Relaxed structures from a DFT study of BuOH adsorbed on bare Ru(0001)

They can include metastable forms and reference structures, such as a clean host or a free molecule. Learned potentials proposed many of the starting structures, and made any amorphous part.

A slab (C4H10ORu64), relaxed in r2SCAN+rVV10 with the first 32 atoms held:
79
Lattice="10.788 0 0 -5.394 9.3427 0 0 0 27" pbc="T T F"
Ru 0 1.557 5
Ru 2.697 1.557 5
Ru 5.394 1.557 5
Ru 8.091 1.557 5
Ru -1.349 3.893 5
Ru 1.349 3.893 5
Ru 4.045 3.893 5
Ru 6.743 3.893 5
Ru -2.697 6.229 5
Ru 0 6.229 5
Ru 2.697 6.229 5
Ru 5.394 6.229 5
Ru -4.045 8.564 5
Ru -1.349 8.564 5
Ru 1.349 8.564 5
Ru 4.045 8.564 5
Ru 1.349 0.779 7.126
Ru 4.045 0.779 7.126
Ru 6.743 0.779 7.126
Ru 9.44 0.779 7.126
Ru 0 3.114 7.126
Ru 2.697 3.114 7.126
Ru 5.394 3.114 7.126
Ru 8.091 3.114 7.126
Ru -1.349 5.45 7.126
Ru 1.349 5.45 7.126
Ru 4.045 5.45 7.126
Ru 6.743 5.45 7.126
Ru -2.697 7.786 7.126
Ru 0 7.786 7.126
Ru 2.697 7.786 7.126
Ru 5.394 7.786 7.126
Ru 0.01 1.551 9.248
Ru -1.34 3.891 9.244
Ru 1.359 3.888 9.25
Ru 4.056 3.887 9.241
Ru 6.75 3.886 9.25
Ru -2.688 6.224 9.248
Ru 2.706 6.223 9.246
Ru 5.402 6.223 9.245
Ru -4.035 8.559 9.24
Ru -1.341 8.559 9.247
Ru 1.359 8.561 9.243
Ru 4.054 8.557 9.248
Ru 2.708 1.552 9.255
Ru 5.402 1.552 9.25
Ru 8.097 1.55 9.251
Ru 0.009 6.223 9.251
Ru 1.328 0.783 11.289
Ru 4.049 0.774 11.337
Ru 6.775 0.789 11.29
Ru 9.444 0.771 11.299
Ru 0.008 3.109 11.297
Ru 2.691 3.131 11.292
Ru 5.408 3.128 11.294
Ru 8.093 3.112 11.296
Ru -1.349 5.441 11.296
Ru 1.36 5.438 11.3
Ru 4.048 5.442 11.3
Ru 6.744 5.446 11.297
Ru -2.712 7.763 11.289
Ru 0.017 7.768 11.296
Ru 2.71 7.786 11.294
Ru 5.401 7.787 11.297
H 0.071 8.002 13.431
O 3.972 0.734 13.604
H 3.229 1.345 13.723
H -2.472 8.272 13.72
H 1.147 5.799 14.075
H -1.346 6.112 14.18
C -1.71 8.835 14.291
C -0.441 8.038 14.423
C -0.682 6.614 14.898
C 0.613 5.829 15.034
H 0.272 8.564 15.067
H 0.424 4.797 15.334
H -2.132 9.074 15.272
H 1.283 6.286 15.766
H -1.218 6.631 15.854

A slab (C4H10ORu64), relaxed in r2SCAN+rVV10 with the first 32 atoms held:
79
Lattice="10.788 0 0 -5.394 9.3427 0 0 0 27" pbc="T T F"
Ru 0 1.557 5
Ru 2.697 1.557 5
Ru 5.394 1.557 5
Ru 8.091 1.557 5
Ru -1.349 3.893 5
Ru 1.349 3.893 5
Ru 4.045 3.893 5
Ru 6.743 3.893 5
Ru -2.697 6.229 5
Ru 0 6.229 5
Ru 2.697 6.229 5
Ru 5.394 6.229 5
Ru -4.045 8.564 5
Ru -1.349 8.564 5
Ru 1.349 8.564 5
Ru 4.045 8.564 5
Ru 1.349 0.779 7.126
Ru 4.045 0.779 7.126
Ru 6.743 0.779 7.126
Ru 9.44 0.779 7.126
Ru 0 3.114 7.126
Ru 2.697 3.114 7.126
Ru 5.394 3.114 7.126
Ru 8.091 3.114 7.126
Ru -1.349 5.45 7.126
Ru 1.349 5.45 7.126
Ru 4.045 5.45 7.126
Ru 6.743 5.45 7.126
Ru -2.697 7.786 7.126
Ru 0 7.786 7.126
Ru 2.697 7.786 7.126
Ru 5.394 7.786 7.126
Ru 0.008 1.552 9.247
Ru 2.708 1.554 9.243
Ru 5.402 1.55 9.248
Ru 8.102 1.552 9.24
Ru 6.753 3.886 9.248
Ru -2.686 6.224 9.25
Ru 0.011 6.223 9.241
Ru 2.705 6.222 9.25
Ru 5.403 6.226 9.243
Ru -1.339 8.559 9.246
Ru 1.356 8.559 9.245
Ru 4.055 8.559 9.248
Ru -1.337 3.888 9.255
Ru 1.357 3.888 9.25
Ru 4.051 3.886 9.251
Ru -4.037 8.559 9.251
Ru 1.365 0.761 11.296
Ru 4.059 0.779 11.294
Ru 6.75 0.78 11.297
Ru 9.425 0.756 11.289
Ru 0.003 3.11 11.337
Ru 2.73 3.125 11.29
Ru 5.398 3.107 11.299
Ru 8.071 3.118 11.289
Ru 4.048 5.448 11.296
Ru 6.751 5.445 11.297
Ru -1.355 5.467 11.291
Ru 1.363 5.464 11.294
Ru -2.686 7.774 11.3
Ru 0.003 7.778 11.3
Ru 2.699 7.783 11.297
Ru 5.394 7.778 11.296
H 1.439 1.015 13.424
O -0.069 3.077 13.604
H 9.686 1.264 13.735
H -0.819 3.68 13.723
H -2.853 8.169 14.063
H 5.441 8.459 14.201
C -0.341 1.835 14.297
C 0.937 1.051 14.421
C -4.678 8.971 14.907
C -3.373 8.199 15.029
H 1.651 1.589 15.053
H -0.756 2.075 15.282
H -3.547 7.168 15.339
H -2.698 8.668 15.748
H 5.588 8.988 15.871

A slab (C4H10ORu64), relaxed in r2SCAN+rVV10 with the first 32 atoms held:
79
Lattice="10.788 0 0 -5.394 9.3427 0 0 0 27" pbc="T T F"
Ru 0 1.557 5
Ru 2.697 1.557 5
Ru 5.394 1.557 5
Ru 8.091 1.557 5
Ru -1.349 3.893 5
Ru 1.349 3.893 5
Ru 4.045 3.893 5
Ru 6.743 3.893 5
Ru -2.697 6.229 5
Ru 0 6.229 5
Ru 2.697 6.229 5
Ru 5.394 6.229 5
Ru -4.045 8.564 5
Ru -1.349 8.564 5
Ru 1.349 8.564 5
Ru 4.045 8.564 5
Ru 1.349 0.779 7.126
Ru 4.045 0.779 7.126
Ru 6.743 0.779 7.126
Ru 9.44 0.779 7.126
Ru 0 3.114 7.126
Ru 2.697 3.114 7.126
Ru 5.394 3.114 7.126
Ru 8.091 3.114 7.126
Ru -1.349 5.45 7.126
Ru 1.349 5.45 7.126
Ru 4.045 5.45 7.126
Ru 6.743 5.45 7.126
Ru -2.697 7.786 7.126
Ru 0 7.786 7.126
Ru 2.697 7.786 7.126
Ru 5.394 7.786 7.126
Ru 5.402 1.55 9.248
Ru -1.337 3.887 9.249
Ru 1.357 3.887 9.24
Ru 4.053 3.888 9.248
Ru 6.754 3.889 9.243
Ru -2.688 6.226 9.247
Ru 0.011 6.224 9.246
Ru 2.705 6.225 9.246
Ru -4.035 8.558 9.249
Ru -1.342 8.558 9.241
Ru 1.358 8.558 9.248
Ru 4.054 8.56 9.244
Ru 0.008 1.551 9.251
Ru 2.705 1.552 9.252
Ru 8.102 1.55 9.252
Ru 5.404 6.223 9.25
Ru 1.354 0.776 11.334
Ru 4.074 0.779 11.291
Ru 6.74 0.777 11.296
Ru 9.42 0.786 11.296
Ru -0.004 3.131 11.29
Ru 2.719 3.136 11.289
Ru 5.395 3.11 11.297
Ru 8.097 3.114 11.295
Ru 1.353 5.439 11.299
Ru 4.045 5.437 11.295
Ru 6.752 5.444 11.294
Ru -1.343 5.451 11.299
Ru -2.674 7.764 11.289
Ru -0.004 7.787 11.298
Ru 2.694 7.779 11.3
Ru 5.394 7.758 11.298
H 5.399 7.823 13.486
O 1.396 0.907 13.572
H 9.612 0.64 13.74
H 2.218 1.412 13.668
H 2.877 7.823 13.872
H -3.146 8.434 14.153
C 5.5 8.399 14.434
C -3.958 9.106 14.462
C 4.287 9.297 14.606
C 3 8.502 14.73
H 2.124 9.152 14.754
H 5.52 7.622 15.207
H 1.646 0.146 15.466
H 9.818 0.608 15.475
H 3 7.879 15.628

A slab (C4H10ORu64), relaxed in rev-vdW-DF2 with the first 32 atoms held:
79
Lattice="10.8452 0 0 -5.4226 9.3922 0 0 0 27.1431" pbc="T T F"
Ru 0 1.565 5.026
Ru 2.711 1.565 5.026
Ru 5.423 1.565 5.026
Ru 8.134 1.565 5.026
Ru -1.356 3.914 5.026
Ru 1.356 3.914 5.026
Ru 4.066 3.914 5.026
Ru 6.779 3.914 5.026
Ru -2.711 6.262 5.026
Ru 0 6.262 5.026
Ru 2.711 6.262 5.026
Ru 5.423 6.262 5.026
Ru -4.066 8.609 5.026
Ru -1.356 8.609 5.026
Ru 1.356 8.609 5.026
Ru 4.066 8.609 5.026
Ru 1.356 0.783 7.164
Ru 4.066 0.783 7.164
Ru 6.779 0.783 7.164
Ru 9.49 0.783 7.164
Ru 0 3.131 7.164
Ru 2.711 3.131 7.164
Ru 5.423 3.131 7.164
Ru 8.134 3.131 7.164
Ru -1.356 5.479 7.164
Ru 1.356 5.479 7.164
Ru 4.066 5.479 7.164
Ru 6.779 5.479 7.164
Ru -2.711 7.827 7.164
Ru 0 7.827 7.164
Ru 2.711 7.827 7.164
Ru 5.423 7.827 7.164
Ru 0.006 1.561 9.299
Ru 2.717 1.561 9.301
Ru 5.428 1.56 9.294
Ru 8.144 1.56 9.299
Ru -1.347 3.909 9.297
Ru 1.362 3.909 9.288
Ru 4.073 3.91 9.295
Ru 6.788 3.911 9.291
Ru -2.705 6.261 9.294
Ru 0.009 6.258 9.295
Ru 2.718 6.259 9.293
Ru 5.43 6.258 9.298
Ru -4.059 8.604 9.298
Ru -1.351 8.605 9.289
Ru 1.363 8.605 9.295
Ru 4.074 8.607 9.292
Ru 1.359 0.781 11.396
Ru 4.093 0.784 11.353
Ru 6.777 0.78 11.357
Ru 9.467 0.789 11.356
Ru -0.006 3.149 11.352
Ru 5.423 3.128 11.358
Ru 8.139 3.131 11.356
Ru 2.731 3.153 11.351
Ru -1.352 5.481 11.359
Ru 1.359 5.471 11.36
Ru 4.065 5.472 11.356
Ru 6.786 5.475 11.356
Ru -2.69 7.808 11.351
Ru -0.003 7.829 11.359
Ru 2.709 7.823 11.359
Ru 5.418 7.803 11.36
O 1.42 0.946 13.643
H 5.442 7.927 13.608
H 2.247 1.469 13.719
H 9.674 0.678 13.929
H 2.896 7.932 14.101
H -3.125 8.522 14.233
C 5.575 8.489 14.57
C -3.937 9.2 14.555
C 4.362 9.383 14.797
C 3.078 8.583 14.977
H 2.203 9.24 15.08
H 5.629 7.696 15.338
H 1.723 0.211 15.554
H 9.96 0.647 15.669
H 3.132 7.931 15.863

A slab (C4H10ORu64), relaxed in vdW-DF2 with the first 32 atoms held:
79
Lattice="11.1785 0 0 -5.5893 9.6809 0 0 0 27.9774" pbc="T T F"
Ru 0 1.613 5.181
Ru 2.795 1.613 5.181
Ru 5.589 1.613 5.181
Ru 8.384 1.613 5.181
Ru -1.398 4.034 5.181
Ru 1.398 4.034 5.181
Ru 4.191 4.034 5.181
Ru 6.987 4.034 5.181
Ru -2.795 6.455 5.181
Ru 0 6.455 5.181
Ru 2.795 6.455 5.181
Ru 5.589 6.455 5.181
Ru -4.191 8.874 5.181
Ru -1.398 8.874 5.181
Ru 1.398 8.874 5.181
Ru 4.191 8.874 5.181
Ru 1.398 0.807 7.384
Ru 4.191 0.807 7.384
Ru 6.987 0.807 7.384
Ru 9.782 0.807 7.384
Ru 0 3.227 7.384
Ru 2.795 3.227 7.384
Ru 5.589 3.227 7.384
Ru 8.384 3.227 7.384
Ru -1.398 5.647 7.384
Ru 1.398 5.647 7.384
Ru 4.191 5.647 7.384
Ru 6.987 5.647 7.384
Ru -2.795 8.068 7.384
Ru 0 8.068 7.384
Ru 2.795 8.068 7.384
Ru 5.589 8.068 7.384
Ru 0.007 1.608 9.587
Ru 2.798 1.609 9.59
Ru 5.593 1.609 9.581
Ru 8.393 1.609 9.583
Ru -1.389 4.029 9.582
Ru 1.403 4.029 9.573
Ru 4.198 4.03 9.579
Ru 6.995 4.032 9.575
Ru -2.789 6.453 9.58
Ru 0.008 6.451 9.58
Ru 2.799 6.452 9.577
Ru 5.596 6.452 9.582
Ru -4.185 8.872 9.586
Ru -1.393 8.871 9.574
Ru 1.404 8.87 9.58
Ru 4.199 8.872 9.575
Ru 4.22 0.808 11.7
Ru 6.986 0.802 11.705
Ru 9.755 0.812 11.698
Ru -0.009 3.247 11.698
Ru 5.588 3.225 11.704
Ru 8.39 3.225 11.703
Ru 2.816 3.252 11.697
Ru -1.394 5.65 11.705
Ru 1.401 5.639 11.707
Ru 4.19 5.643 11.703
Ru 6.991 5.647 11.703
Ru -2.775 8.046 11.697
Ru 5.581 8.04 11.701
Ru -0.003 8.071 11.707
Ru 2.797 8.067 11.705
Ru 1.398 0.803 11.756
O 1.417 1.009 14.124
H 2.159 1.63 14.236
H 5.66 8.294 14.28
H 10.023 0.734 14.775
H -3.206 8.951 14.826
H 3.109 8.258 14.856
C -4.033 9.6 15.13
C 5.836 8.828 15.227
C 10.191 0.002 15.573
C 3.334 8.829 15.763
H 5.98 8.046 15.985
H 2.467 9.456 15.982
H 1.801 0.4 16.081
H 10.392 0.58 16.484
H 3.456 8.116 16.584
